Relaxed structures: amorphous SiO2/HfO2 with an oxide layer of 75% Ba and 25% P

Each slab has the added oxide between SiO2 below and HfO2 above. Learned potentials melted, quenched and relaxed it. DFT then relaxed only its middle, for up to 12 steps.

A slab (Ba6Hf24O107P2Si24), relaxed in r2SCAN:
163
Lattice="10.5 0 0 0 10.5 0 0 0 30" pbc="T T F"
O 2.996 5.014 5.086
O 5.246 6.572 5.427
O 5.366 3.873 5.487
Si 4.455 5.193 5.789
O 7.318 8.254 6.022
O 0.257 4.085 6.051
O 7.016 1.911 6.226
Si 1.819 4.564 6.154
O 10.146 8.079 6.376
Si 5.887 7.631 6.512
O 3.101 0.407 6.607
Si 5.922 2.995 6.747
O 2.465 3.141 6.675
O 1.563 6.036 6.817
O 4.772 8.794 6.764
Si 8.675 8.676 6.859
O 8.685 10.321 6.908
O 2.119 8.527 7.193
Si 8.118 1.306 7.26
Si 0.922 7.451 7.256
Si 3.418 9.474 7.34
Si 3.167 1.871 7.355
O 9.255 2.443 7.371
O 4.248 5.209 7.447
O 4.739 2.2 7.503
Si 10.026 3.853 7.504
O 6.521 4.073 7.838
O 9.201 5.213 7.904
O 6.17 6.789 7.885
O 8.483 7.932 8.285
Si 5.619 5.339 8.357
O 7.323 1.287 8.674
O 0.644 3.569 8.658
O 0.328 7.123 8.75
O 2.486 1.594 8.811
Si 9.276 6.598 8.803
O 3.622 9.763 8.943
O 8.606 3.187 9.898
O 5.118 5.371 9.883
O 0.76 10.409 9.893
Si 1.947 0.989 10.176
Si 7.826 1.755 10.156
Si 1.14 3.687 10.216
O 8.615 6.008 10.171
O 2.663 4.286 10.325
Si 4.141 9.772 10.486
O 8.867 0.64 10.737
O 5.666 9.97 10.717
Si 8.847 4.514 10.787
O 9.496 8.531 10.773
O 1.203 2.232 10.934
Si 10.047 10.075 10.898
Si 4.057 4.832 11.007
O 3.112 0.417 11.128
O 10.478 4.478 11.119
O 3.617 8.376 11.18
O 6.755 2.102 11.301
O 1.227 7.28 11.757
O 4.993 3.871 11.902
O 7.822 4.399 12.039
O 3.534 5.964 12.035
Si 2.798 7.399 12.13
Si 10.341 8.044 12.15
Si 6.508 3.328 12.361
Ba 6.97 8.708 12.388
O 0.199 9.703 12.398
O 9.443 7.243 13.15
O 2.756 7.884 13.703
O 7.981 10.492 13.758
O 6.502 3.201 13.916
O 5.237 7.51 13.968
Ba 10.078 4.889 14.106
Ba 1.511 0.191 14.656
P 4.051 8.15 14.662
O 4.082 9.662 14.762
O 1.018 2.727 14.852
O 2.186 4.916 15.068
Ba 4.999 4.906 15.103
Si 8.391 10.449 15.258
P 2.077 3.496 15.64
O 3.406 2.75 15.706
O 9.718 9.533 15.654
O 8.727 1.389 15.97
O 3.735 7.451 15.975
O 7.323 9.753 16.319
O 9.186 3.77 16.558
O 9.612 6.767 16.551
Ba 4.952 0.515 16.764
O 7.06 7.052 16.919
O 1.564 3.74 17.099
Hf 8.726 8.487 17.114
Si 8.857 2.337 17.233
O 6.583 4.328 17.154
O 1.993 10.453 17.195
Hf 8.303 5.404 17.348
Ba 1.728 6.995 17.52
O 10.062 1.913 18.372
O 7.68 2.296 18.371
Hf 6.047 7.286 18.635
O 4.886 8.875 18.566
O 10.151 9.243 18.556
O 9.866 5.149 18.708
Hf 1.073 0.322 18.798
O 4.847 2.218 18.759
O 4.831 5.568 18.75
Hf 0.857 3.699 18.952
Hf 6.109 3.757 19.026
O 7.759 8.355 19.029
O 7.397 5.717 19.239
O 1.947 2.152 19.535
O 2.107 4.955 19.624
O 2.726 7.46 19.991
O 2.614 10.392 19.998
Hf 8.703 1.869 20.341
Hf 3.972 8.996 20.346
O 7.774 0.21 20.444
Hf 3.771 1.815 20.364
Hf 3.701 5.73 20.404
Hf 9.055 9.134 20.351
Hf 8.924 5.318 20.475
O 7.569 3.583 20.556
O 10.305 0.317 20.76
O 10.202 3.654 20.799
O 4.718 3.765 20.81
O 9.766 7.189 20.841
O 5.216 7.265 20.825
O 4.949 0.28 20.928
O 3.775 2.001 22.514
O 9.026 2.001 22.503
O 3.776 5.48 22.512
O 9.027 5.479 22.504
O 3.789 8.99 22.509
O 9.04 8.99 22.499
O 1.056 1.992 22.709
O 6.304 1.992 22.708
O 1.056 5.485 22.71
O 6.305 5.485 22.708
O 1.067 8.988 22.7
O 6.315 8.989 22.696
Hf 5.2 0.239 22.992
Hf 10.452 0.239 22.984
Hf 5.188 3.739 23
Hf 10.44 3.738 22.993
Hf 5.2 7.238 22.99
Hf 10.453 7.236 22.986
Hf 2.53 1.989 24.1
Hf 7.783 1.99 24.092
Hf 2.531 5.485 24.099
Hf 7.783 5.485 24.092
Hf 2.538 8.987 24.093
Hf 7.79 8.988 24.084
O 1.392 0.235 24.516
O 3.834 0.241 24.464
O 6.646 0.236 24.514
O 9.085 0.241 24.453
O 1.382 3.738 24.522
O 3.826 3.74 24.481
O 6.635 3.74 24.521
O 9.077 3.74 24.472
O 1.393 7.241 24.517
O 3.834 7.237 24.463
O 6.644 7.243 24.513
O 9.084 7.237 24.455

A slab (Ba6Hf24O107P2Si24), relaxed in r2SCAN:
163
Lattice="10.5 0 0 0 10.5 0 0 0 30" pbc="T T F"
O 10.183 8.895 5.2
O 0.717 1.18 5.423
O 10.373 3.712 5.549
O 9.416 6.224 5.471
O 7.665 4.291 5.821
O 4.187 0.811 5.918
Si 0.645 10.102 5.895
O 5.076 3.48 5.963
Si 9.2 7.764 5.966
O 7.568 8.087 6.02
O 2.51 2.918 6.1
Si 9.216 4.729 6.125
O 2.205 9.547 6.051
Si 0.905 2.618 6.226
O 4.89 8.663 6.373
Si 3.995 2.358 6.492
O 5.842 6.102 6.53
Si 6.223 4.49 6.569
Si 3.746 9.859 6.592
Si 6.169 7.696 6.829
O 10.27 10.38 7.229
O 9.73 7.758 7.501
O 0.59 2.769 7.846
O 9.373 4.705 7.755
O 4.166 2.169 8.112
O 6.368 3.982 8.097
Si 9.988 9.17 8.242
O 3.679 10.112 8.212
O 6.127 0.39 8.394
O 6.428 7.874 8.452
Si 10.389 3.931 8.768
Si 4.596 0.791 8.875
O 0.977 9.071 8.863
O 8.571 9.499 8.919
O 0.649 5.094 9.504
Si 7.276 10.282 9.487
Si 6.362 4.599 9.632
O 9.628 3.037 9.885
O 6.976 6.106 10.044
Si 6.246 7.629 10.014
O 4.861 4.562 10.187
O 7.848 1.071 10.273
O 2.016 6.996 10.345
Si 1.428 8.495 10.317
O 4.535 0.967 10.456
O 6.752 9.108 10.532
O 7.226 3.637 10.594
Si 8.373 2.51 10.723
O 4.871 7.412 10.808
Si 1.394 5.569 10.862
O 2.572 9.43 10.979
O 2.469 4.379 11.081
O 0.106 8.603 11.281
Si 3.997 4.341 11.544
Si 4.662 1.331 12.043
O 4.348 2.91 12.2
O 0.54 5.79 12.178
O 8.758 2.543 12.3
Si 4.877 7.088 12.432
Ba 8.494 6.026 12.519
O 10.048 0.28 12.59
O 6.094 0.846 12.578
O 4.187 5.59 12.583
Si 2.929 9.469 12.556
O 3.559 0.418 12.847
Si 10.491 9.234 12.792
O 6.315 7.123 13.053
O 3.79 8.174 13.069
Si 9.255 1.436 13.373
O 1.544 9.278 13.408
O 9.65 8.323 13.766
Si 6.423 0.818 14.226
O 8.111 0.824 14.292
O 10.341 2.199 14.33
Ba 1.344 6.551 14.502
O 5.827 2.159 14.794
O 6.038 9.934 14.949
O 9.249 5.899 14.978
O 1.314 4.107 15.053
P 0.326 3.081 15.5
Ba 7.957 8.545 15.913
O 9.505 3.708 16.142
P 9.287 5.34 16.4
O 0.972 2.173 16.533
Ba 4.168 9.565 16.603
Ba 6.305 3.187 16.96
O 7.931 5.513 17.057
O 0.029 5.863 17.097
O 3.913 1.425 17.228
O 3.921 4.555 17.383
Hf 2.717 2.994 17.488
O 8.287 10.064 17.802
Ba 0.266 0.383 18.462
O 1.731 4.205 18.832
O 2.636 9.589 18.796
O 5.563 9.771 18.942
O 5.697 7.01 18.999
O 2.393 1.858 19.144
O 8.803 1.885 19.052
O 5.898 4.524 19.142
O 2.252 6.81 19.081
O 5.73 1.81 19.161
O 9.192 4.527 19.172
Hf 4.068 5.661 19.229
O 9.191 7.086 19.157
Hf 7.346 0.465 19.311
Hf 0.394 5.688 19.419
Hf 3.975 0.522 19.525
Hf 7.536 5.694 19.523
O 0.416 9.357 20.422
Hf 2.252 8.348 20.487
O 3.851 4.22 20.595
Hf 5.666 8.337 20.577
O 7.588 9.45 20.611
Hf 9.18 3.044 20.658
Hf 2.008 3.111 20.721
Hf 5.743 3.137 20.714
Hf 9.284 8.296 20.735
O 3.962 9.511 20.944
O 0.425 4.345 20.968
O 7.486 4.269 21.002
O 4.021 6.965 21.001
O 0.416 1.792 21.072
O 0.483 6.94 21.095
O 7.391 6.966 21.109
O 3.99 1.74 21.16
O 7.396 1.699 21.153
O 2.198 2.869 22.776
O 5.697 2.866 22.777
O 9.204 2.871 22.778
O 2.197 8.118 22.775
O 5.701 8.115 22.772
O 9.209 8.12 22.776
O 2.199 0.341 22.976
O 5.698 0.338 22.97
O 9.2 0.341 22.975
O 2.195 5.591 22.973
O 5.697 5.588 22.969
O 9.198 5.591 22.969
Hf 0.449 1.456 23.262
Hf 3.948 1.455 23.261
Hf 7.448 1.453 23.262
Hf 0.447 6.708 23.259
Hf 3.946 6.703 23.255
Hf 7.447 6.703 23.257
Hf 2.194 4.118 24.361
Hf 5.695 4.117 24.361
Hf 9.198 4.12 24.362
Hf 2.199 9.367 24.361
Hf 5.698 9.365 24.359
Hf 9.201 9.369 24.363
O 0.448 2.826 24.735
O 3.946 2.821 24.734
O 7.444 2.822 24.733
O 0.448 8.075 24.735
O 3.949 8.07 24.728
O 7.449 8.072 24.728
O 0.45 0.017 24.791
O 3.95 0.011 24.786
O 7.446 0.013 24.787
O 0.444 5.269 24.788
O 3.946 5.263 24.783
O 7.446 5.264 24.784

A slab (Ba6Hf24O107P2Si24), relaxed in r2SCAN:
163
Lattice="10.5 0 0 0 10.5 0 0 0 30" pbc="T T F"
O 1.71 0.561 5.255
O 2.025 3.406 5.382
O 2.77 6.049 5.645
O 9.518 6.581 5.635
O 8.828 3.955 5.693
O 10.242 9.147 5.729
O 4.935 7.755 5.758
O 2.35 8.626 5.763
Si 1.447 2 5.976
O 10.325 1.927 6.098
Si 1.227 9.735 6.098
O 7.623 1.511 6.203
Si 3.375 7.465 6.213
O 7.717 8.217 6.309
Si 2.111 4.739 6.359
Si 9.323 7.994 6.417
Si 8.882 2.516 6.47
Si 9.522 5.212 6.477
Si 6.15 8.318 6.729
O 5.924 9.937 6.822
O 0.576 4.932 6.857
Si 6.875 0.625 7.37
O 2.175 1.933 7.433
O 3.033 4.495 7.654
O 1.116 10.161 7.688
O 8.635 5.38 7.845
O 3.365 7.484 7.838
O 9.944 7.774 7.923
O 8.842 2.826 8.068
O 5.944 7.46 8.109
O 8.086 10.448 8.215
O 5.98 1.523 8.362
Si 1.67 0.915 8.585
Si 8.258 4.146 8.82
Si 4.543 7.228 8.928
O 6.67 3.954 9.043
Si 3.354 4.447 9.213
Si 5.745 2.696 9.431
O 4.21 3.112 9.408
O 2.85 0.282 9.503
Si 10.266 8.075 9.465
O 0.806 1.819 9.618
O 4.224 5.771 9.593
O 9.788 9.572 9.88
Si 8.334 10.28 9.891
O 1.312 7.981 10.031
O 4.587 8.3 10.116
O 2.05 4.184 10.158
O 9.061 4.303 10.184
O 9.483 6.976 10.344
O 8.328 1.223 10.63
Si 1.411 2.817 10.777
O 7.387 9.387 10.904
O 6.008 2.303 10.962
Si 2.742 0.371 11.11
O 2.553 1.918 11.557
Si 1.523 8.349 11.62
Si 9.403 3.998 11.727
Si 4.407 8.658 11.666
O 1.543 9.976 11.728
Si 7.354 1.881 11.8
O 0.254 3.12 11.816
O 4.106 10.272 11.756
Si 9.494 6.863 11.971
O 3.022 7.884 12.155
O 8.176 3.183 12.335
O 8.034 7.312 12.419
O 9.718 5.365 12.491
O 0.305 7.73 12.472
Si 7.294 8.773 12.48
O 5.662 8.346 12.6
O 6.826 1.162 13.071
Ba 4.462 1.775 13.741
O 7.864 9.439 13.779
O 2.611 3.83 14.294
Ba 3.558 6.376 14.894
O 5.365 3.745 15.134
Ba 8.448 1.207 15.2
O 7.948 4.016 15.228
O 6.24 5.981 15.56
P 2.14 3.461 15.697
P 6.602 4.509 15.678
O 0.724 2.993 15.835
O 2.184 8.257 15.806
O 5.871 1.149 15.992
O 9.738 6.791 16.091
Ba 7.614 8.07 16.101
O 3.145 2.301 16.21
O 2.453 4.701 16.62
O 9.707 9.689 16.689
Hf 0.518 8.043 16.767
Hf 5.025 2.517 17.003
O 6.494 4.038 17.234
Ba 9.764 4.663 17.534
Ba 2.687 10.394 17.881
O 1.12 6.572 18.321
O 0.482 1.176 18.545
O 4.762 9.04 18.506
O 7.853 1.083 18.609
O 4.864 1.257 18.561
O 7.651 6.236 18.596
O 4.433 6.389 18.587
O 0.728 8.981 18.578
O 7.804 8.97 18.584
Hf 2.634 5.277 18.75
O 4.225 3.786 18.78
Hf 9.58 10.207 18.779
Hf 6.027 5.203 19.041
Hf 6.247 10.146 19.141
O 1.502 3.804 19.213
O 9.45 3.42 19.828
Hf 0.706 2.283 20.143
O 6.349 3.534 20.146
Hf 4.512 2.34 20.245
Hf 8 7.535 20.201
Hf 0.858 7.672 20.188
Hf 4.376 7.808 20.171
Hf 7.971 2.287 20.26
O 2.647 8.723 20.317
O 9.602 8.842 20.357
O 2.686 1.482 20.534
O 2.637 6.15 20.602
O 6.196 8.806 20.612
O 6.087 1.021 20.726
O 9.562 0.96 20.71
O 6.091 6.273 20.713
O 9.669 6.364 20.673
O 0.878 2.206 22.333
O 4.384 2.202 22.339
O 7.884 2.209 22.344
O 0.883 7.452 22.329
O 4.392 7.45 22.334
O 7.899 7.457 22.338
O 0.888 4.924 22.53
O 4.389 4.923 22.535
O 7.888 4.93 22.541
O 0.885 10.178 22.523
O 4.391 10.175 22.526
O 7.889 10.179 22.533
Hf 2.637 0.79 22.812
Hf 6.139 0.793 22.825
Hf 9.637 0.797 22.818
Hf 2.638 6.037 22.816
Hf 6.139 6.041 22.823
Hf 9.641 6.045 22.82
Hf 0.884 3.453 23.922
Hf 4.385 3.452 23.926
Hf 7.886 3.459 23.931
Hf 0.889 8.706 23.913
Hf 4.39 8.704 23.917
Hf 7.894 8.707 23.923
O 2.629 2.156 24.287
O 6.132 2.159 24.3
O 9.637 2.164 24.296
O 2.638 7.409 24.282
O 6.144 7.41 24.293
O 9.649 7.413 24.295
O 2.64 9.851 24.337
O 6.139 9.851 24.347
O 9.642 9.857 24.345
O 2.636 4.6 24.35
O 6.133 4.603 24.355
O 9.638 4.607 24.351

A slab (Ba6Hf24O107P2Si24), relaxed in r2SCAN:
163
Lattice="10.5 0 0 0 10.5 0 0 0 30" pbc="T T F"
O 8.546 9.016 5.219
O 9.991 1.163 5.416
O 8.214 6.169 5.449
O 1.482 3.083 5.844
O 9.409 3.753 5.862
O 6.736 4.058 6.045
Si 7.879 7.685 5.983
Si 9.007 10.452 5.971
O 2.165 5.665 6.128
O 6.249 7.796 6.138
O 7.59 0.715 6.187
Si 10.462 2.546 6.205
Si 8.198 4.75 6.292
O 3.49 7.952 6.431
O 4.088 3.887 6.465
Si 2.477 4.132 6.612
O 5.176 10.099 6.654
Si 4.969 8.501 6.876
Si 2.273 7.023 7.026
Si 5.566 3.624 7.093
O 0.841 7.789 7.075
Si 6.334 0.602 7.206
O 9.816 9.944 7.296
O 5.664 2.043 7.406
O 8.616 7.689 7.42
O 10.492 2.224 7.788
Si 10.016 8.405 7.797
O 8.33 4.993 7.908
O 2.137 4.033 8.197
O 5.89 4.426 8.492
O 4.992 8.235 8.465
O 6.987 0.029 8.571
O 2.608 6.528 8.551
Si 7.31 4.896 9.173
Si 10.367 1.789 9.334
Si 2.422 5.156 9.316
O 0.017 8.241 9.326
O 0.567 0.357 9.629
O 8.765 1.657 9.649
Si 7.848 0.344 9.889
O 3.845 4.812 9.95
O 6.431 6.045 10.099
Si 4.888 8.524 10.069
O 8.807 9.624 10.241
Si 10.456 9.533 10.342
O 4.067 9.918 10.301
O 8.155 4.289 10.354
O 1.252 5.216 10.44
O 0.456 2.774 10.467
Si 4.957 5.698 10.731
O 6.315 8.738 10.831
O 4.296 7.196 10.87
O 7.05 0.617 11.28
O 4.51 2.027 11.274
Si 1.04 3.931 11.419
Si 3.978 0.459 11.606
O 0.293 9.14 11.808
O 5.053 4.623 12.018
Ba 8.938 7.237 11.962
O 2.469 3.632 12.082
Si 6.533 9.742 12.136
O 2.561 0.566 12.239
Si 4.044 3.277 12.221
Ba 7.859 2.895 12.323
O 10.443 4.239 12.596
O 5.082 10.273 12.656
O 7.549 9.095 13.139
O 0.547 7.044 13.5
O 4.223 2.804 13.751
Ba 1.606 9.671 13.91
Si 10.296 4.125 14.245
O 6.776 2.535 14.604
O 0.209 2.575 14.553
O 8.769 4.454 14.612
P 0.929 6.66 14.908
Si 5.201 2.6 15.013
O 0.9 5.048 15.013
O 2.351 7.052 15.294
O 10.334 0.384 15.591
O 4.757 1.237 15.839
O 5.276 3.943 15.912
O 10.424 7.167 15.925
P 10.432 1.852 15.978
Hf 7.469 3.757 16.241
O 9.126 2.473 16.463
Ba 4.332 6.09 16.739
Ba 8.838 9.052 16.676
O 1.098 2.168 16.882
O 7.032 5.606 16.965
Si 5.634 0.838 17.165
O 6.244 9.83 17.193
O 6.658 2.134 17.302
Ba 1.022 5.93 18.178
O 4.97 0.986 18.648
O 10.297 8.126 18.701
O 10.338 0.519 18.829
O 2.623 3.794 18.762
O 10.389 3.852 18.765
O 7.775 7.738 18.849
O 2.566 8.01 18.8
O 7.835 4 18.864
O 2.4 0.58 18.973
Hf 1.146 2.329 19.047
Hf 6.824 5.849 19.006
O 7.514 0.59 19.248
O 5.273 7.253 19.152
O 5.337 4.453 19.282
Hf 6.493 9.288 19.299
Hf 6.49 2.485 19.418
Hf 1.145 9.474 19.362
Hf 3.772 0.7 20.432
Hf 3.687 4.012 20.402
Hf 9.277 4.101 20.412
Hf 3.701 7.744 20.385
Hf 9.207 7.668 20.442
Hf 9.136 0.637 20.503
O 10.211 5.93 20.451
O 4.953 9.481 20.503
O 4.992 2.347 20.749
O 10.321 2.305 20.706
O 2.946 5.89 20.807
O 7.689 5.89 20.844
O 2.449 2.355 20.899
O 7.735 9.266 20.937
O 10.306 9.409 20.898
O 7.798 2.448 20.955
O 2.486 9.406 20.97
O 3.681 0.627 22.585
O 8.933 0.629 22.593
O 3.68 4.131 22.586
O 8.93 4.132 22.593
O 3.682 7.629 22.585
O 8.933 7.628 22.592
O 1.153 0.634 22.784
O 6.405 0.636 22.784
O 1.152 4.133 22.782
O 6.405 4.135 22.785
O 1.155 7.633 22.783
O 6.406 7.635 22.786
Hf 2.268 2.385 23.069
Hf 7.52 2.385 23.076
Hf 2.269 5.883 23.07
Hf 7.52 5.884 23.078
Hf 2.27 9.383 23.07
Hf 7.521 9.384 23.077
Hf 4.932 0.632 24.17
Hf 10.185 0.633 24.177
Hf 4.933 4.133 24.171
Hf 10.185 4.133 24.176
Hf 4.933 7.633 24.171
Hf 10.185 7.633 24.175
O 3.638 2.382 24.54
O 8.889 2.385 24.549
O 3.64 5.885 24.541
O 3.639 9.381 24.543
O 0.831 2.384 24.597
O 6.079 2.384 24.598
O 0.833 5.882 24.596
O 6.08 5.883 24.599
O 8.89 5.885 24.552
O 0.832 9.384 24.596
O 6.079 9.386 24.598
O 8.891 9.381 24.55

A slab (Ba6Hf24O107P2Si24), relaxed in r2SCAN:
163
Lattice="10.5 0 0 0 10.5 0 0 0 30" pbc="T T F"
O 1.194 2.421 5.25
O 9.444 0.815 5.609
O 1.853 4.984 5.633
O 3.773 2.955 5.675
O 1.628 7.661 5.728
O 5.391 8.342 5.884
O 7.312 9.922 5.909
O 5.031 0.62 6.024
Si 2.246 3.444 5.968
O 3.962 6.274 5.954
O 1.341 10.381 6.029
Si 0.433 1.247 6.072
O 9.752 8.802 6.198
Si 2.404 6.354 6.323
O 6.418 5.698 6.455
Si 0.856 8.887 6.466
Si 5.823 9.786 6.497
Si 8.786 10.09 6.461
Si 4.861 2.137 6.582
O 6.269 3.005 6.594
Si 5.295 6.881 6.597
Si 6.443 4.4 7.447
O 0.125 1.775 7.575
O 2.088 3.343 7.566
O 2.34 6.485 7.952
O 4.353 1.982 8.133
O 1.108 8.76 8.064
O 5.719 9.681 8.126
O 8.699 10.322 8.077
O 5.27 7.155 8.199
O 5.158 4.375 8.443
O 7.704 4.504 8.478
Si 0.986 2.712 8.555
Si 1.553 7.498 8.965
Si 5.941 8.342 9.055
O 0.121 3.906 9.202
Si 4.552 3.108 9.259
O 7.548 8.346 9.355
O 0.341 6.613 9.567
Si 8.374 9.776 9.577
O 1.495 1.706 9.68
O 3.221 3.716 9.939
O 7.266 0.375 10.107
O 2.476 8.073 10.126
Si 7.741 4.433 10.154
Si 0.096 5.165 10.216
O 5.42 2.369 10.42
O 5.253 8.456 10.506
O 7.921 2.887 10.639
O 9.642 9.646 10.552
O 9.064 5.185 10.755
Si 6.836 1.696 10.885
O 6.408 5.024 10.912
Si 1.578 1.289 11.203
O 2.585 0.033 11.284
O 1.297 4.918 11.34
Si 2.675 4.02 11.419
Si 2.274 8.955 11.465
O 0.208 0.92 11.972
O 2.253 2.556 12.043
Si 5.104 8.275 12.097
O 0.83 8.71 12.123
O 3.86 4.839 12.165
Si 5.526 5.183 12.309
Si 9.985 9.843 12.312
O 3.496 8.394 12.383
O 6.775 1.334 12.471
O 8.311 9.695 12.542
O 5.502 6.791 12.598
O 5.809 9.392 13
Si 7.07 10.396 13.298
O 6.024 4.312 13.529
Ba 2.441 6.699 14.035
O 10.234 9.956 13.971
Ba 1.25 1.391 14.42
Ba 7.984 2.981 14.461
O 2.044 4.122 14.607
O 7.214 0.353 14.825
O 2.404 9.369 14.804
O 10.318 3.333 15.443
O 3.764 0.925 15.546
O 0.464 5.785 15.637
Ba 4.47 3.604 15.72
P 0.946 4.341 15.688
O 4.257 6.174 15.731
P 3.121 10.087 15.93
Ba 10.363 8.457 16.067
O 4.19 9.191 16.564
O 7.027 3.473 16.77
O 1.92 0.004 16.909
O 1.68 3.924 17.017
Ba 6.384 0.159 17.347
Hf 3.993 7.143 17.315
O 2.083 7.652 17.258
O 8.043 8.761 18.468
O 5.512 2.376 18.628
Hf 6.819 3.994 18.605
O 5.544 5.67 18.565
O 5.266 8.359 18.602
O 0.214 2.097 18.735
O 8.142 5.696 18.67
O 3.016 5.779 18.655
O 0.21 9.047 18.719
Hf 1.409 0.334 18.876
O 0.454 5.588 18.949
Hf 1.55 3.775 19.067
O 2.755 1.81 19.164
Hf 6.976 7.258 19.162
Hf 1.604 7.365 19.231
O 2.697 9.436 19.471
O 8.327 3.575 19.952
O 8.345 0.409 20.075
Hf 9.311 9.117 20.192
Hf 9.478 1.984 20.35
Hf 4.411 2.217 20.251
Hf 9.457 5.542 20.268
Hf 4.256 5.562 20.3
O 3.069 3.91 20.415
Hf 4.362 8.939 20.357
O 3.093 7.264 20.634
O 0.378 0.305 20.744
O 5.157 0.308 20.673
O 5.613 3.925 20.734
O 8.299 7.333 20.655
O 0.29 3.806 20.771
O 5.648 7.253 20.819
O 0.254 7.352 20.781
O 4.386 2.071 22.432
O 9.636 2.072 22.43
O 4.385 5.574 22.431
O 9.635 5.574 22.429
O 4.385 9.071 22.429
O 9.635 9.074 22.429
O 1.664 2.065 22.627
O 6.913 2.066 22.627
O 1.663 5.564 22.626
O 6.914 5.564 22.628
O 1.663 9.065 22.626
O 6.913 9.065 22.625
Hf 0.55 0.315 22.915
Hf 5.8 0.314 22.914
Hf 0.551 3.815 22.914
Hf 5.801 3.816 22.916
Hf 0.551 7.315 22.912
Hf 5.801 7.315 22.915
Hf 3.136 2.064 24.016
Hf 8.387 2.065 24.016
Hf 3.136 5.564 24.015
Hf 8.387 5.565 24.014
Hf 3.136 9.063 24.014
Hf 8.386 9.065 24.015
O 1.991 0.314 24.44
O 4.432 0.317 24.387
O 7.241 0.315 24.439
O 9.682 0.32 24.388
O 1.99 3.814 24.441
O 4.431 3.819 24.387
O 7.241 3.815 24.443
O 9.682 3.82 24.385
O 1.991 7.314 24.439
O 4.431 7.319 24.387
O 7.242 7.315 24.44
O 9.682 7.32 24.385

A slab (Ba6Hf24O107P2Si24), relaxed in r2SCAN:
163
Lattice="10.5 0 0 0 10.5 0 0 0 30" pbc="T T F"
O 4.05 3.231 5.329
O 6.595 4.036 5.402
O 1.349 4.02 5.582
O 7.47 6.649 5.592
O 6.12 1.372 5.739
O 5.039 7.69 5.747
O 3.249 5.728 5.812
Si 5.555 2.891 5.914
O 6.96 9.418 5.949
O 9.084 4.483 6
Si 2.902 4.169 6.062
Si 7.578 5.099 6.166
Si 6.583 7.89 6.228
O 8.576 0.774 6.42
Si 0.034 3.964 6.566
Si 3.808 7.034 6.576
Si 7.029 0.372 6.675
O 2.605 8.134 6.686
O 0.534 10.145 6.918
O 0.008 2.388 6.954
Si 9.966 0.881 7.23
O 5.448 2.96 7.52
Si 1.488 8.949 7.572
O 2.979 3.756 7.653
O 6.995 5.216 7.701
O 0.316 5.029 7.757
O 4.504 6.445 7.95
O 6.71 7.757 7.853
O 0.514 7.755 8.127
O 6.599 0.377 8.299
Si 6.077 6.374 8.42
Si 4.164 3.02 8.477
O 2.411 9.719 8.657
O 9.461 0.794 8.76
Si 0.559 6.25 8.768
O 3.743 1.508 8.885
O 2.073 6.078 9.364
Si 2.617 0.579 9.489
O 1.291 1.529 9.603
O 4.523 3.762 9.905
Si 6.486 0.407 9.953
O 10.058 6.124 10.05
O 6.231 6.276 9.981
Si 10.304 1.053 10.089
O 5.61 1.624 10.438
O 5.909 9.528 10.649
O 7.919 0.669 10.747
Si 2.468 6.637 10.823
O 2.313 8.235 10.844
O 0.02 10.199 10.93
O 9.809 2.304 11.004
O 2.914 0.25 11.054
O 7.251 3.243 11.11
Si 5.538 3.176 11.208
O 3.918 6.297 11.316
Si 5.529 6.142 11.418
Si 8.247 2.09 11.493
Si 10.255 6.234 11.687
O 1.409 5.944 11.882
Si 2.763 9.379 11.906
O 5.714 4.722 12.049
O 10.024 7.845 12.016
Ba 2.239 3.019 12.05
Si 5.739 9.049 12.228
O 6.097 7.421 12.264
Si 0.004 9.341 12.29
O 4.615 2.607 12.45
O 4.134 9.061 12.635
O 9.413 5.447 12.734
O 1.498 9.409 12.928
O 8.317 1.86 13.113
O 6.538 9.785 13.368
O 9.447 9.932 13.367
O 0.366 1.502 13.841
Si 9.313 0.933 13.992
Ba 8.128 7.416 14.102
O 2.812 0.951 14.376
Ba 5.438 1.572 14.542
O 1.794 3.178 14.832
P 1.604 1.663 14.906
O 8.844 1.004 15.513
Ba 3.072 5.58 15.476
O 6.165 6.431 15.454
O 5.161 4.116 15.646
O 1.032 1.108 16.233
O 9.244 8.633 16.187
P 6.117 5.135 16.28
Ba 9.921 3.661 16.454
O 7.492 4.495 16.546
Hf 9.796 10.248 16.917
O 1.483 4.912 16.995
O 5.654 5.587 17.707
Ba 6.936 8.149 17.852
O 8.509 10.424 18.412
O 0.551 9.855 18.461
O 5.754 10.336 18.512
O 0.576 2.881 18.652
O 5.856 2.879 18.699
O 8.407 2.905 18.698
O 8.327 6.188 18.689
O 3.09 6.569 18.719
O 3.069 2.936 18.75
O 0.565 6.631 18.8
O 3.013 9.968 18.795
Hf 1.744 4.772 18.94
Hf 7.149 4.565 18.951
Hf 1.87 1.254 19.095
Hf 6.954 1.272 19.17
Hf 1.784 8.217 19.201
O 5.471 8.104 19.983
Hf 4.441 3.015 20.23
Hf 9.598 6.512 20.211
Hf 4.537 9.936 20.158
Hf 9.739 2.939 20.259
O 5.6 4.851 20.28
Hf 4.382 6.479 20.287
Hf 9.612 9.919 20.275
O 0.364 1.124 20.436
O 0.271 4.715 20.376
O 5.582 1.223 20.639
O 0.384 8.346 20.601
O 8.37 8.292 20.606
O 8.315 1.167 20.726
O 3.067 1.26 20.697
O 8.277 4.61 20.713
O 3.064 4.714 20.682
O 3.063 8.217 20.762
O 4.215 2.967 22.375
O 9.464 2.969 22.369
O 4.213 6.466 22.368
O 9.462 6.467 22.363
O 4.218 9.971 22.374
O 9.466 9.972 22.367
O 1.685 2.968 22.568
O 6.934 2.966 22.567
O 1.681 6.469 22.557
O 6.932 6.467 22.557
O 1.688 9.971 22.568
O 6.935 9.967 22.564
Hf 8.048 4.718 22.846
Hf 2.799 8.217 22.85
Hf 8.048 8.217 22.844
Hf 2.801 1.22 22.858
Hf 8.05 1.217 22.852
Hf 2.799 4.72 22.852
Hf 0.21 6.468 23.949
Hf 0.21 2.968 23.957
Hf 5.462 2.966 23.96
Hf 5.462 6.465 23.952
Hf 0.212 9.967 23.955
Hf 5.463 9.965 23.959
O 4.164 1.221 24.338
O 9.413 1.22 24.329
O 4.163 4.721 24.329
O 9.411 4.723 24.325
O 4.165 8.216 24.324
O 9.414 8.219 24.319
O 1.355 1.219 24.382
O 6.607 1.215 24.378
O 1.354 4.721 24.376
O 6.607 4.719 24.374
O 1.356 8.215 24.374
O 6.608 8.213 24.374
